Relaxed structures: Y2SSe2

One point defect at a time was put into strained Y2SSe2: Se-on-S antisite; Y vacancy (6-fold site). The perfect cell has 35 atoms. Its lattice was held, and the atoms relaxed.

A neutral Se-on-S antisite in Y2SSe2 (P-6m2), under -1% of biaxial strain in the (0001) plane (on the ordered crystal's own axes), 35-atom cell, relaxed in PBEsol (VASP):
{"group": "P-6", "cell": {"a": 11.327, "c": 8.953}, "sites": [["S", "3k", 0.1014, 0.6331, 0.5], ["S", "3k", 0.2352, 0.0426, 0.5], ["Se", "1f", "2/3", "1/3", 0.5], ["Se", "2g", 0, 0, 0.18], ["Se", "6l", 0.1411, 0.4298, 0.1801], ["Se", "6l", 0.4269, 0.2853, 0.18], ["Y", "1b", 0, 0, 0.5], ["Y", "1c", "1/3", "2/3", 0], ["Y", "3j", 0.049, 0.8105, 0], ["Y", "3j", 0.4769, 0.0955, 0], ["Y", "3k", 0.1353, 0.4343, 0.5], ["Y", "3k", 0.419, 0.2821, 0.5]]}

A neutral Y vacancy (6-fold site) in Y2SSe2 (P-6m2), under -1% of biaxial strain in the (0001) plane (on the ordered crystal's own axes), 35-atom cell, spin-polarized, relaxed in PBEsol (VASP):
{"group": "P-6", "cell": {"a": 11.327, "c": 8.953}, "sites": [["S", "1f", "2/3", "1/3", 0.5], ["S", "3k", 0.1212, 0.6145, 0.5], ["S", "3k", 0.2501, 0.0826, 0.5], ["Se", "2g", 0, 0, 0.1808], ["Se", "6l", 0.0989, 0.3701, 0.1874], ["Se", "6l", 0.4333, 0.3, 0.1785], ["Y", "1b", 0, 0, 0.5], ["Y", "3j", 0.0452, 0.8124, 0], ["Y", "3j", 0.4679, 0.1022, 0], ["Y", "3k", 0.132, 0.4013, 0.5], ["Y", "3k", 0.4422, 0.3205, 0.5]]}
